Relaxed structures from a DFT study of interstitial H near the interface of HfO2 on Si(001)

They can include metastable forms and reference structures, such as a clean host or a free molecule. Learned potentials proposed many of the starting structures, and made any amorphous part.

A periodic cell (H5Hf39O90Si104, charge -1), relaxed in r2SCAN:
238
Lattice="10.8885 0 0 0 10.8885 0 -0.3885 -0.5417 31.6355" pbc="T T T"
O 1.339 9.338 0.151
O 1.203 4.137 0.263
Si 7.644 8.369 0.375
Si 0.17 10.468 0.398
Si 5.366 10.7 0.424
Si 2.416 3.061 0.536
Si -0.009 5.176 0.649
Si 7.455 3.168 0.727
Si 5.838 4.962 0.718
Si 2.402 8.208 0.683
Si 1.247 1.301 1.675
Si 9.334 9.463 1.688
Si 6.547 1.324 1.834
Si 9.315 4.011 1.921
Si 3.985 4.091 1.922
Si 6.706 6.782 1.892
Si 3.938 9.488 1.877
Si 1.152 6.734 1.965
Si 8.023 -0.032 3.106
Si 10.738 2.59 3.145
Si 2.562 0.003 3.176
Si 5.293 8.111 3.227
Si 10.638 8.138 3.198
Si 5.23 2.643 3.277
Si 2.599 5.429 3.269
Si 8.063 5.457 3.294
Si 9.365 1.288 4.54
Si 1.205 4.002 4.531
Si 1.167 9.508 4.521
Si 6.678 9.505 4.527
Si 3.889 1.302 4.628
Si 6.64 4.046 4.573
Si 3.924 6.789 4.624
Si 9.396 6.79 4.655
Si 5.304 -0.056 5.924
Si 10.709 -0.051 5.925
Si 8.017 2.673 5.911
Si 10.772 5.385 5.932
Si 2.532 8.153 5.923
Si 8 8.157 5.944
Si 2.541 2.682 5.955
Si 5.281 5.397 5.954
Si 1.176 1.315 7.287
Si 6.652 1.318 7.299
Si 3.919 4.035 7.323
Si 9.381 4.038 7.272
Si 1.218 6.758 7.315
Si 6.648 6.779 7.284
Si 3.92 9.488 7.279
Si 9.363 9.49 7.322
Si 2.564 -0.028 8.623
Si 10.729 2.687 8.648
Si 8.022 5.416 8.616
Si 5.267 8.113 8.64
Si 8.002 -0.041 8.688
Si 5.293 2.672 8.676
Si 2.572 5.404 8.698
Si 10.725 8.117 8.671
Si 3.902 1.305 10.023
Si 9.394 1.331 10.022
Si 1.187 4.031 10.048
Si 6.678 4.074 9.987
Si 9.367 6.741 10.03
Si 1.227 9.492 9.995
Si 6.619 9.451 10.023
Si 3.947 6.768 10.052
Si 8.072 2.748 11.335
Si 5.23 -0.1 11.363
Si -0.117 -0.029 11.352
Si 2.556 2.663 11.402
Si 5.321 5.388 11.386
Si 10.735 5.404 11.414
Si 2.566 8.137 11.374
Si 7.97 8.075 11.372
H 5.353 2.585 11.652
Si 6.42 1.578 12.48
Si 9.342 9.508 12.612
Si 3.991 3.982 12.717
Si 1.256 6.755 12.739
Si 1.2 1.322 12.801
Si 9.388 4.05 12.805
Si 6.63 6.725 12.815
Si 3.891 9.463 12.796
Si 7.929 0.118 13.701
Si 10.694 8.145 13.946
Si 2.669 5.398 14.073
Si 2.556 -0.029 14.198
Si -0.117 2.717 14.191
Si 5.273 2.7 14.22
Si 8.001 5.359 14.212
Si 5.235 8.085 14.161
Si 6.701 9.637 15.117
Si 9.21 1.302 15.264
Si 9.468 6.776 15.405
Si 1.115 9.424 15.421
Si 1.324 4.106 15.522
Si 3.954 1.302 15.614
Si 3.92 6.721 15.641
Si 6.609 4.027 15.654
Si 8.107 8.366 16.407
Si 10.314 -0.272 16.536
Si 0.338 5.878 16.715
Si 1.983 7.628 16.658
Si 5.568 -0.019 16.754
Si 7.7 2.277 16.794
Si 2.915 2.981 16.915
Si 5.15 5.216 17.119
O 9.175 9.496 17.201
O 6.987 7.667 17.322
O 6.653 1.095 17.355
O 4.043 4.027 17.621
O 10.586 0.437 18.012
H 8.426 2.797 17.98
O 5.024 9.88 17.977
H 2.158 8.07 18.062
O -0.019 5.43 18.233
O 2.36 2.368 18.337
O 5.74 5.781 18.55
Hf 5.976 8.009 19.015
Hf 9.221 10.238 19.291
O 7.711 8.992 19.41
Hf 0.98 1.403 19.451
O 1.67 10.306 19.54
O 3.906 7.899 19.582
Hf 3.675 10.004 19.695
O 10.565 2.849 19.79
O 8.569 6.165 19.849
O 8.077 0.902 19.889
O 4.313 1.073 19.927
O 5.956 3.025 20.03
Hf 10.106 4.871 19.962
Hf 3.915 3.181 20.16
O 10.109 8.757 20.298
Hf 6.817 4.976 20.434
O 2.467 4.574 20.482
O 8.489 3.787 20.643
O 5.479 9.75 20.632
O 10.479 0.387 20.781
Hf 6.232 0.925 20.763
O 6.509 7.15 20.752
O 4.803 5.076 21.043
O 2.067 1.975 21.07
Hf 3.332 6.63 21.13
Hf 8.375 7.863 21.168
Hf 9.202 2.023 21.371
O 0.336 5.286 21.544
Hf 0.852 9.593 21.47
O 1.512 7.657 21.576
O 2.943 10.083 21.632
O 7.621 9.902 21.892
O 7.304 1.959 22.179
O 4.026 2.9 22.219
Hf 1.66 3.817 22.276
O 4.409 7.681 22.332
O 9.132 6.361 22.419
O 6.89 4.956 22.488
O 5.241 0.497 22.643
O -0.232 2.836 22.56
Hf 3.196 0.888 22.728
Hf 5.696 9.125 22.741
O 10.178 8.747 22.849
O 3.028 5.447 22.931
Hf 0.156 6.776 22.995
Hf 5.006 4.537 23.206
O 1.063 -0.239 23.264
O 7.409 7.972 23.254
O 9.211 0.783 23.404
O 2.036 2.269 23.682
Hf 8.617 9.766 23.715
Hf 7.828 6.018 24.012
Hf 0.204 1.491 24.084
Hf 6.785 1.499 24.087
O 0.861 5.054 24.061
O 1.637 7.743 24.344
O 5.972 3.253 24.39
O 6.666 10.368 24.429
O 3.303 -0.235 24.486
O 5.72 6 24.512
O 9.934 6.668 24.84
O 4.965 8.6 24.753
Hf 2.616 6.005 24.945
O 3.659 4.251 25.089
O 8.544 4.428 25.214
Hf 1.66 9.594 25.256
O 0.249 2.872 25.54
O 5.134 1.347 25.6
O 8.855 9.625 25.707
O 0.727 0.413 25.795
O 7.991 1.524 25.768
Hf 10.516 4.817 25.766
O 7.651 7.048 25.844
Hf 4.785 10.285 25.889
Hf 5.674 7.266 26.093
Hf 4.384 3.006 26.402
O 1.412 5.671 26.548
O 3.661 6.841 26.489
Hf 9.41 7.782 26.569
O 0.347 8.723 26.724
O 3.055 9.501 26.781
Hf 7.803 3.295 26.85
O 5.944 4.193 26.893
O 6.23 9.208 27.051
Hf 8.01 -0.128 27.313
O 2.512 2.702 27.343
Hf 0.482 1.836 27.358
O 9.779 3.392 27.359
O 9.895 6.003 27.513
O 4.5 0.33 27.943
O 9.822 0.505 27.865
O 7.103 1.708 28.027
Hf 2.342 6.676 28.12
O 6.119 6.738 28.111
O 8.9 8.907 28.217
O 1.439 0.229 28.549
O 7.831 4.333 28.743
O 3.682 5.292 28.678
Hf -0.066 9.729 28.686
O 4.739 2.957 28.765
Hf 3.127 9.938 28.805
Hf 5.862 4.895 28.881
Hf 10.097 4.635 29.022
O 1.643 8.469 28.993
O 0.536 2.982 29.092
O 6.938 -0.44 29.193
Hf 2.512 3.624 29.158
O 1.207 5.375 29.183
O 4.377 8.441 29.235
Hf 6.363 8.482 29.18
Hf 5.639 1.172 29.284
O 7.492 7.349 30.48
O 10.22 10.237 30.516
O 4.431 -0.039 30.645
O 2.787 2.421 30.734
O 5.369 4.862 30.797
H 7.272 2.29 30.879
O 9.781 5.115 30.917
H 2.665 6.99 31.16
O 6.09 9.006 31.566

A periodic cell (H5Hf39O90Si104, charge -1), relaxed in r2SCAN:
238
Lattice="10.8885 0 0 0 10.8885 0 -0.3885 -0.5417 31.6355" pbc="T T T"
O 1.347 9.351 0.152
O 1.21 4.153 0.262
Si 7.651 8.383 0.377
Si 0.173 10.478 0.396
Si 5.376 10.714 0.428
Si 2.419 3.072 0.536
Si -0.005 5.189 0.647
Si 7.46 3.178 0.728
Si 5.841 4.973 0.718
Si 2.408 8.22 0.683
Si 1.249 1.313 1.672
Si 9.341 9.475 1.69
Si 6.554 1.337 1.841
Si 9.321 4.022 1.919
Si 3.989 4.104 1.923
Si 6.709 6.795 1.888
Si 3.945 9.501 1.875
Si 1.155 6.747 1.964
Si 8.031 -0.02 3.111
Si 10.743 2.602 3.144
Si 2.567 0.017 3.172
Si 5.299 8.126 3.227
Si 10.644 8.151 3.199
Si 5.236 2.66 3.28
Si 2.603 5.442 3.27
Si 8.068 5.471 3.285
Si 9.374 1.302 4.543
Si 1.209 4.015 4.532
Si 1.174 9.524 4.517
Si 6.683 9.516 4.53
Si 3.893 1.317 4.625
Si 6.648 4.067 4.569
Si 3.929 6.805 4.623
Si 9.397 6.801 4.65
Si 5.308 -0.038 5.921
Si 10.72 -0.038 5.926
Si 8.024 2.693 5.905
Si 10.771 5.398 5.928
Si 2.535 8.171 5.921
Si 8.004 8.164 5.946
Si 2.547 2.695 5.956
Si 5.292 5.418 5.951
Si 1.183 1.331 7.294
Si 6.66 1.339 7.289
Si 3.928 4.056 7.314
Si 9.387 4.05 7.275
Si 1.216 6.775 7.304
Si 6.651 6.795 7.298
Si 3.927 9.504 7.277
Si 9.371 9.499 7.314
Si 2.571 -0.02 8.63
Si 8.029 5.424 8.623
Si 5.266 8.137 8.649
Si 8.012 -0.021 8.664
Si 5.304 2.697 8.67
Si 10.731 2.696 8.655
Si 2.579 5.425 8.674
Si 10.727 8.127 8.67
Si 3.91 1.328 10.018
Si 9.375 1.346 10.02
Si 1.214 4.046 10.024
Si 6.684 4.087 10.005
Si 3.943 6.775 10.042
Si 9.37 6.754 10.035
Si 1.23 9.503 9.998
Si 6.618 9.507 10.007
Si -0.112 -0.007 11.345
Si 7.957 8.118 11.35
Si 5.253 -0.028 11.39
Si 2.569 2.686 11.408
Si 8.047 2.752 11.369
Si -0.118 5.408 11.397
Si 5.323 5.412 11.392
Si 2.581 8.156 11.376
Si 6.604 1.435 12.645
Si 9.378 9.489 12.595
Si 3.967 4.04 12.744
Si 1.255 6.779 12.738
Si 1.224 1.316 12.803
Si 9.464 4.025 12.776
Si 6.601 6.802 12.781
Si 3.894 9.502 12.799
H 6.881 4.241 12.984
Si 8.002 0.035 13.812
Si 7.813 5.168 13.99
Si 10.654 8.098 13.982
Si 2.658 5.411 14.102
Si 2.548 -0.041 14.208
Si -0.077 2.71 14.186
Si 5.286 2.69 14.165
Si 5.217 8.109 14.152
Si 6.7 9.589 15.165
Si 9.251 1.316 15.304
Si 9.38 6.654 15.345
Si 1.112 9.392 15.414
Si 1.326 4.101 15.538
Si 3.968 1.297 15.586
Si 3.933 6.719 15.65
Si 6.583 3.99 15.673
Si 8.139 8.298 16.411
Si 10.33 10.58 16.548
Si 0.292 5.881 16.691
Si 1.976 7.602 16.657
Si 5.568 -0.027 16.761
Si 7.694 2.271 16.817
Si 2.919 2.966 16.911
Si 5.149 5.191 17.133
O 9.187 9.466 17.206
O 6.998 7.646 17.341
O 6.663 1.07 17.369
O 4.026 4.019 17.64
O 10.591 0.418 18.017
H 8.423 2.789 18.002
O 5.013 9.872 17.98
H 2.147 8.043 18.061
O -0.041 5.421 18.216
O 2.358 2.33 18.32
O 5.734 5.769 18.56
Hf 5.974 8.001 19.017
Hf 9.22 10.226 19.291
O 7.705 8.989 19.418
Hf 0.98 1.39 19.452
O 1.667 10.292 19.547
O 3.902 7.891 19.584
Hf 3.672 9.995 19.699
O 10.568 2.84 19.788
O 8.079 0.894 19.889
O 4.314 1.064 19.932
O 8.568 6.16 19.856
O 5.957 3.017 20.029
Hf 10.105 4.864 19.951
Hf 3.918 3.172 20.161
O 10.106 8.747 20.302
Hf 6.816 4.968 20.434
O 2.466 4.563 20.479
O 8.489 3.779 20.637
O 5.474 9.74 20.636
O 10.478 0.379 20.783
Hf 6.235 0.91 20.765
O 6.506 7.142 20.755
O 4.801 5.068 21.047
O 2.069 1.968 21.068
Hf 3.33 6.621 21.129
Hf 8.372 7.855 21.169
Hf 9.201 2.017 21.368
O 0.333 5.281 21.538
Hf 0.85 9.585 21.473
O 1.51 7.65 21.578
O 2.942 10.077 21.638
O 7.611 9.903 21.897
O 7.304 1.954 22.177
O 4.029 2.892 22.221
Hf 1.655 3.81 22.271
O 4.406 7.672 22.333
O 9.128 6.354 22.423
O 6.889 4.95 22.49
O 5.241 0.491 22.646
O -0.234 2.829 22.559
Hf 3.197 0.885 22.727
Hf 5.69 9.118 22.743
O 3.024 5.438 22.929
O 10.172 8.74 22.85
Hf 0.152 6.769 22.993
Hf 5.004 4.53 23.206
O 1.058 -0.248 23.27
O 7.405 7.969 23.254
O 9.208 0.778 23.405
O 2.033 2.263 23.68
Hf 8.613 9.761 23.714
Hf 7.824 6.014 24.013
Hf 0.202 1.485 24.084
Hf 6.784 1.496 24.085
O 0.857 5.049 24.058
O 1.634 7.738 24.344
O 5.977 3.251 24.392
O 6.662 10.365 24.437
O 3.301 -0.239 24.488
O 5.715 5.996 24.512
O 9.932 6.664 24.841
O 4.96 8.595 24.754
Hf 2.614 5.999 24.941
O 3.657 4.245 25.088
O 8.542 4.425 25.212
Hf 1.659 9.59 25.254
O 0.245 2.867 25.539
O 5.131 1.347 25.598
O 8.856 9.622 25.707
O 0.727 0.41 25.797
O 7.991 1.522 25.767
Hf 10.513 4.812 25.764
O 7.647 7.045 25.846
Hf 4.787 10.284 25.886
Hf 5.67 7.262 26.093
Hf 4.381 3.003 26.403
O 1.409 5.664 26.544
O 3.657 6.835 26.488
Hf 9.407 7.779 26.567
O 0.346 8.718 26.726
Hf 7.798 3.294 26.846
O 3.056 9.496 26.781
O 5.94 4.194 26.892
O 6.23 9.207 27.05
Hf 8.008 -0.126 27.309
O 2.508 2.701 27.343
Hf 0.48 1.833 27.358
O 9.774 3.388 27.358
O 9.893 6 27.512
O 4.498 0.332 27.941
O 9.821 0.502 27.864
O 7.101 1.71 28.023
Hf 2.331 6.671 28.113
O 6.114 6.74 28.113
O 8.897 8.904 28.216
O 1.437 0.227 28.55
O 7.827 4.334 28.742
O 3.675 5.295 28.68
Hf -0.068 9.726 28.684
O 4.735 2.959 28.764
Hf 3.126 9.935 28.798
Hf 5.857 4.896 28.879
Hf 10.09 4.632 29.02
O 1.644 8.466 28.992
O 0.531 2.98 29.093
O 6.94 -0.435 29.189
Hf 2.506 3.625 29.157
O 1.2 5.373 29.181
O 4.388 8.458 29.25
Hf 6.371 8.487 29.177
Hf 5.637 1.173 29.28
O 7.499 7.36 30.484
O 10.219 10.239 30.515
O 4.443 -0.02 30.654
O 2.788 2.428 30.735
O 5.37 4.867 30.796
H 7.274 2.297 30.882
O 9.78 5.122 30.916
H 2.67 7 31.162
O 6.103 9.023 31.573

A periodic cell (H5Hf39O90Si104, charge -1), relaxed in r2SCAN:
238
Lattice="10.8885 0 0 0 10.8885 0 -0.3885 -0.5417 31.6355" pbc="T T T"
O 1.326 9.34 0.148
O 1.194 4.143 0.261
Si 7.635 8.372 0.377
Si 0.159 10.473 0.398
Si 5.354 10.7 0.422
Si 2.406 3.066 0.537
Si 10.87 5.182 0.649
Si 7.439 3.171 0.726
Si 5.826 4.967 0.718
Si 2.388 8.212 0.684
Si 1.236 1.306 1.674
Si 9.323 9.469 1.687
Si 6.532 1.327 1.832
Si 9.302 4.016 1.915
Si 3.973 4.099 1.923
Si 6.693 6.786 1.89
Si 3.924 9.493 1.876
Si 1.138 6.74 1.968
Si 8.011 -0.027 3.104
Si 10.722 2.594 3.138
Si 2.55 0.008 3.177
Si 5.281 8.115 3.224
Si 10.624 8.144 3.202
Si 5.215 2.649 3.278
Si 2.585 5.434 3.27
Si 8.051 5.462 3.29
Si 9.354 1.293 4.54
Si 1.185 4.007 4.522
Si 1.154 9.515 4.523
Si 6.665 9.508 4.52
Si 3.873 1.31 4.63
Si 6.629 4.052 4.571
Si 3.911 6.797 4.622
Si 9.378 6.795 4.656
Si 5.293 -0.054 5.917
Si 10.697 -0.046 5.931
Si 8.006 2.679 5.907
Si 5.269 5.407 5.95
Si 10.759 5.388 5.928
Si 2.518 8.161 5.923
Si 7.987 8.17 5.945
Si 2.509 2.686 5.95
Si 1.148 1.33 7.303
Si 6.65 1.308 7.286
Si 3.884 4.049 7.3
Si 9.38 4.033 7.27
Si 1.202 6.764 7.31
Si 6.63 6.796 7.282
Si 3.912 9.492 7.277
Si 9.343 9.506 7.33
Si 2.548 -0.029 8.62
Si 5.264 2.671 8.618
Si 8.018 5.423 8.587
Si 8.013 -0.004 8.707
Si 10.681 2.67 8.683
Si 2.562 5.418 8.693
Si 5.248 8.12 8.65
Si 10.709 8.122 8.667
Si 6.63 4.085 9.901
Si 3.892 1.315 10.005
Si 1.181 4.031 10.025
Si 9.353 6.738 10.025
Si 1.208 9.502 9.995
Si 6.608 9.483 10.006
Si 9.291 1.416 10.117
Si 3.941 6.763 10.067
Si 10.746 0.008 11.316
Si 5.228 -0.061 11.371
Si 2.55 2.673 11.394
Si 5.348 5.36 11.392
Si 10.742 5.4 11.406
Si 2.563 8.15 11.359
Si 7.948 8.085 11.357
Si 7.842 2.928 11.514
H 6.847 4.001 12.419
Si 6.562 1.377 12.648
Si 9.377 9.482 12.574
Si 3.955 4.018 12.726
Si 1.255 6.766 12.724
Si 1.209 1.304 12.787
Si 9.426 4.064 12.833
Si 6.639 6.718 12.805
Si 3.884 9.473 12.789
Si 8.009 0.021 13.798
Si 10.694 8.133 13.956
Si 5.274 2.675 14.144
Si 2.663 5.405 14.089
Si 5.235 8.08 14.132
Si 2.555 -0.037 14.195
Si -0.078 2.713 14.177
Si 8.013 5.36 14.199
Si 6.696 9.586 15.152
Si 9.255 1.315 15.287
Si 9.475 6.759 15.421
Si 1.127 9.41 15.422
Si 1.339 4.092 15.533
Si 3.963 1.297 15.587
Si 6.609 4.012 15.603
Si 3.942 6.715 15.635
Si 8.131 8.341 16.434
Si 10.339 10.602 16.551
Si 0.354 5.871 16.72
Si 2.004 7.617 16.655
Si 5.567 -0.021 16.751
Si 7.697 2.283 16.779
Si 2.933 2.964 16.912
Si 5.17 5.194 17.108
O 9.186 9.496 17.211
O 6.657 1.095 17.337
O 7.003 7.648 17.344
O 4.061 4.01 17.611
O 10.601 0.433 18.019
H 8.407 2.819 17.969
O 5.026 9.883 17.979
H 2.182 8.059 18.057
O 0.002 5.427 18.24
O 2.375 2.351 18.332
O 5.755 5.759 18.541
Hf 5.982 8.004 19.023
Hf 9.23 10.237 19.299
O 7.716 8.994 19.416
Hf 0.993 1.4 19.456
O 1.678 10.3 19.545
O 3.914 7.891 19.583
Hf 3.683 10 19.7
O 10.577 2.845 19.79
O 8.086 0.903 19.887
O 4.325 1.066 19.935
O 8.583 6.161 19.852
O 5.968 3.017 20.034
Hf 10.119 4.867 19.966
Hf 3.929 3.175 20.168
O 10.116 8.753 20.303
Hf 6.827 4.967 20.431
O 2.477 4.566 20.483
O 8.501 3.783 20.645
O 5.486 9.739 20.634
O 6.52 7.139 20.748
O 10.487 0.384 20.784
Hf 6.245 0.912 20.769
O 4.813 5.07 21.043
O 2.079 1.97 21.074
Hf 3.34 6.623 21.133
Hf 8.384 7.858 21.169
Hf 9.211 2.02 21.374
O 0.348 5.284 21.548
Hf 0.861 9.589 21.474
O 1.521 7.654 21.578
O 2.953 10.077 21.637
O 7.624 9.907 21.894
O 7.314 1.954 22.181
O 4.037 2.896 22.225
Hf 1.67 3.814 22.28
O 4.421 7.673 22.332
O 9.142 6.358 22.421
O 6.9 4.955 22.488
O 5.249 0.491 22.647
O -0.222 2.833 22.561
Hf 3.204 0.884 22.732
Hf 5.701 9.122 22.748
O 3.038 5.443 22.933
O 10.185 8.745 22.852
Hf 0.165 6.773 22.999
Hf 5.018 4.534 23.209
O 7.416 7.971 23.249
O 1.072 -0.24 23.266
O 9.221 0.78 23.406
O 2.045 2.266 23.685
Hf 8.623 9.764 23.716
Hf 7.837 6.016 24.014
Hf 0.212 1.489 24.087
Hf 6.792 1.497 24.09
O 0.869 5.051 24.064
O 1.645 7.74 24.345
O 5.987 3.253 24.39
O 6.673 10.365 24.434
O 3.309 -0.238 24.489
O 5.729 5.998 24.513
O 9.942 6.666 24.842
O 4.97 8.598 24.755
Hf 2.624 6.001 24.949
O 3.668 4.248 25.093
O 8.552 4.428 25.215
Hf 1.666 9.59 25.261
O 0.255 2.871 25.542
O 5.138 1.348 25.599
O 8.862 9.625 25.708
O 0.733 0.412 25.797
O 7.998 1.521 25.77
Hf 10.523 4.816 25.77
O 7.658 7.051 25.842
Hf 4.79 10.284 25.892
Hf 5.681 7.264 26.094
Hf 4.387 3.003 26.409
O 3.669 6.841 26.49
O 1.419 5.672 26.551
Hf 9.417 7.782 26.571
O 0.353 8.722 26.725
O 3.059 9.501 26.784
Hf 7.807 3.293 26.851
O 5.949 4.19 26.895
O 6.234 9.205 27.052
Hf 8.015 -0.131 27.315
O 2.515 2.7 27.346
Hf 0.486 1.835 27.361
O 9.784 3.391 27.36
O 9.9 6.002 27.514
O 4.504 0.329 27.943
O 9.826 0.505 27.865
O 7.106 1.705 28.027
Hf 2.352 6.679 28.124
O 6.126 6.736 28.11
O 8.907 8.906 28.217
O 1.442 0.23 28.552
O 7.835 4.33 28.744
O 3.687 5.291 28.676
Hf -0.063 9.729 28.692
O 4.742 2.954 28.767
Hf 3.13 9.94 28.81
Hf 5.867 4.893 28.883
Hf 10.102 4.636 29.023
O 1.644 8.472 28.997
O 0.539 2.984 29.093
O 6.94 -0.444 29.194
Hf 2.515 3.626 29.161
O 1.213 5.377 29.184
O 4.37 8.43 29.226
Hf 6.357 8.48 29.182
Hf 5.644 1.17 29.286
O 7.485 7.351 30.482
O 10.214 10.245 30.515
O 4.422 -0.046 30.636
O 2.784 2.426 30.738
O 5.364 4.865 30.795
H 7.251 2.294 30.877
O 9.778 5.123 30.914
H 2.653 6.992 31.164
O 6.079 9.007 31.564

A periodic cell (H5Hf39O90Si104, charge -1), relaxed in r2SCAN:
238
Lattice="10.8885 0 0 0 10.8885 0 -0.3885 -0.5417 31.6355" pbc="T T T"
O 1.324 9.341 0.151
O 1.19 4.144 0.265
Si 7.635 8.376 0.378
Si 0.158 10.475 0.397
Si 5.355 10.704 0.425
Si 2.404 3.069 0.539
Si 10.868 5.185 0.649
Si 7.439 3.172 0.728
Si 5.824 4.968 0.717
Si 2.388 8.213 0.684
Si 1.233 1.308 1.672
Si 9.323 9.473 1.689
Si 6.532 1.331 1.839
Si 9.3 4.02 1.917
Si 3.971 4.101 1.925
Si 6.693 6.789 1.887
Si 3.924 9.495 1.876
Si 1.138 6.742 1.968
Si 8.011 -0.024 3.109
Si 10.724 2.599 3.139
Si 2.549 0.013 3.174
Si 5.282 8.118 3.222
Si 10.625 8.149 3.201
Si 5.216 2.655 3.282
Si 2.585 5.438 3.273
Si 8.049 5.468 3.289
Si 9.354 1.301 4.54
Si 1.186 4.011 4.529
Si 1.155 9.521 4.521
Si 6.664 9.507 4.525
Si 3.872 1.312 4.627
Si 6.627 4.064 4.572
Si 3.914 6.801 4.622
Si 9.379 6.8 4.654
Si 5.29 -0.05 5.915
Si 10.698 -0.037 5.927
Si 8.006 2.691 5.904
Si 10.754 5.395 5.929
Si 2.522 8.166 5.919
Si 7.985 8.165 5.949
Si 2.52 2.692 5.954
Si 5.269 5.415 5.957
Si 1.161 1.329 7.298
Si 6.64 1.327 7.275
Si 3.898 4.05 7.314
Si 9.365 4.052 7.277
Si 1.205 6.772 7.299
Si 6.635 6.792 7.3
Si 3.91 9.498 7.279
Si 9.354 9.501 7.319
Si 2.549 -0.027 8.63
Si 5.277 2.675 8.647
Si 8.011 5.426 8.63
Si 7.992 -0.014 8.67
Si 10.712 2.703 8.661
Si 2.553 5.42 8.686
Si 5.256 8.138 8.655
Si 10.712 8.117 8.658
Si 3.887 1.321 10.014
Si 9.36 1.353 10.031
Si 6.645 4.067 9.971
Si 3.917 6.784 10.045
Si 9.353 6.759 10.033
Si 1.207 9.496 9.994
Si 6.594 9.525 10.018
Si 1.184 4.048 10.051
Si -0.123 -0.005 11.348
Si 5.273 5.377 11.349
Si 7.958 8.136 11.324
Si 5.215 -0.034 11.394
Si 2.544 2.671 11.405
Si 8.01 2.759 11.353
Si 10.719 5.414 11.415
Si 2.562 8.162 11.38
H 7.925 5.57 11.771
Si 6.59 1.419 12.636
Si 6.831 6.537 12.648
Si 9.36 9.498 12.593
Si 3.935 4.03 12.735
Si 1.254 6.759 12.733
Si 1.206 1.316 12.81
Si 9.338 4.09 12.794
Si 3.912 9.455 12.818
Si 7.985 0.029 13.827
Si 5.293 7.981 14.041
Si 10.687 8.129 13.962
Si 5.282 2.692 14.144
Si 2.657 5.408 14.116
Si 2.557 -0.044 14.197
Si -0.121 2.726 14.153
Si 8.022 5.327 14.305
Si 6.665 9.539 15.123
Si 9.251 1.316 15.299
Si 1.125 9.406 15.43
Si 1.319 4.076 15.528
Si 9.494 6.75 15.453
Si 3.977 1.291 15.578
Si 3.962 6.736 15.625
Si 6.598 3.99 15.661
Si 8.121 8.338 16.427
Si 10.332 10.597 16.551
Si 5.567 -0.061 16.738
Si 0.379 5.866 16.737
Si 2.021 7.615 16.658
Si 7.686 2.248 16.805
Si 2.923 2.957 16.904
Si 5.14 5.197 17.117
O 9.175 9.492 17.208
O 6.664 1.037 17.347
O 6.997 7.649 17.345
O 4.029 4.014 17.625
O 10.592 0.425 18.022
H 8.386 2.787 17.998
O 5.006 9.861 17.973
H 2.191 8.073 18.057
O 2.364 2.322 18.314
O 0.018 5.426 18.256
O 5.739 5.759 18.547
Hf 5.973 7.998 19.022
Hf 9.22 10.231 19.297
O 7.707 8.989 19.419
Hf 0.984 1.393 19.454
O 1.669 10.293 19.548
O 3.905 7.885 19.59
Hf 3.674 9.994 19.697
O 10.571 2.841 19.791
O 8.08 0.898 19.89
O 4.318 1.06 19.934
O 8.577 6.157 19.85
O 5.961 3.013 20.03
Hf 10.114 4.864 19.97
Hf 3.923 3.17 20.166
O 10.109 8.748 20.301
Hf 6.82 4.964 20.431
O 2.471 4.559 20.483
O 8.493 3.779 20.646
O 5.477 9.735 20.634
O 10.48 0.379 20.785
Hf 6.238 0.906 20.769
O 6.513 7.134 20.751
O 4.806 5.065 21.045
O 2.074 1.966 21.071
Hf 3.332 6.618 21.134
Hf 8.377 7.852 21.168
Hf 9.204 2.016 21.374
Hf 0.853 9.585 21.473
O 0.343 5.279 21.551
O 1.513 7.649 21.58
O 2.945 10.073 21.637
O 7.614 9.904 21.896
O 7.306 1.95 22.181
O 4.032 2.89 22.224
Hf 1.664 3.807 22.279
O 4.413 7.668 22.335
O 9.135 6.352 22.42
O 6.893 4.95 22.489
O 5.243 0.486 22.647
O -0.228 2.828 22.562
Hf 3.199 0.88 22.73
Hf 5.693 9.116 22.746
O 3.031 5.436 22.934
O 10.176 8.739 22.851
Hf 0.158 6.77 22.999
Hf 5.011 4.529 23.208
O 1.063 -0.248 23.269
O 7.409 7.966 23.25
O 9.212 0.777 23.407
O 2.038 2.26 23.684
Hf 8.616 9.76 23.715
Hf 7.83 6.012 24.013
Hf 0.206 1.484 24.087
Hf 6.785 1.493 24.089
O 0.863 5.048 24.065
O 1.638 7.736 24.346
O 5.98 3.249 24.393
O 6.666 10.362 24.437
O 3.304 -0.243 24.488
O 5.722 5.994 24.514
O 9.935 6.663 24.842
O 4.964 8.594 24.755
Hf 2.618 5.998 24.948
O 3.661 4.244 25.093
O 8.546 4.424 25.215
Hf 1.661 9.588 25.259
O 0.248 2.867 25.542
O 5.132 1.344 25.599
O 8.857 9.622 25.708
O 0.729 0.409 25.799
O 7.992 1.519 25.77
Hf 10.517 4.812 25.769
O 7.651 7.046 25.843
Hf 4.786 10.281 25.891
Hf 5.675 7.26 26.094
Hf 4.383 3 26.407
O 3.662 6.837 26.491
O 1.413 5.667 26.551
Hf 9.41 7.779 26.57
O 0.348 8.719 26.727
Hf 7.802 3.291 26.849
O 3.055 9.497 26.784
O 5.943 4.189 26.896
O 6.23 9.203 27.053
Hf 8.01 -0.131 27.313
O 2.511 2.698 27.346
Hf 0.481 1.832 27.361
O 9.778 3.388 27.36
O 9.895 6 27.514
O 4.5 0.328 27.944
O 9.821 0.502 27.865
O 7.102 1.705 28.027
Hf 2.342 6.676 28.121
O 6.119 6.735 28.112
O 8.9 8.904 28.217
O 1.437 0.227 28.553
O 7.83 4.329 28.744
O 3.68 5.29 28.677
Hf -0.067 9.726 28.689
O 4.737 2.954 28.768
Hf 3.126 9.938 28.807
Hf 5.861 4.892 28.882
Hf 10.096 4.633 29.023
O 1.641 8.469 28.997
O 0.534 2.981 29.094
O 6.938 -0.443 29.194
Hf 2.51 3.624 29.16
O 1.207 5.374 29.185
O 4.373 8.437 29.236
Hf 6.359 8.481 29.18
Hf 5.64 1.169 29.285
O 7.486 7.355 30.484
O 10.211 10.242 30.514
O 4.424 -0.038 30.643
O 2.781 2.428 30.74
O 5.359 4.865 30.796
H 7.253 2.29 30.88
O 9.774 5.123 30.915
H 2.65 6.993 31.163
O 6.082 9.013 31.57
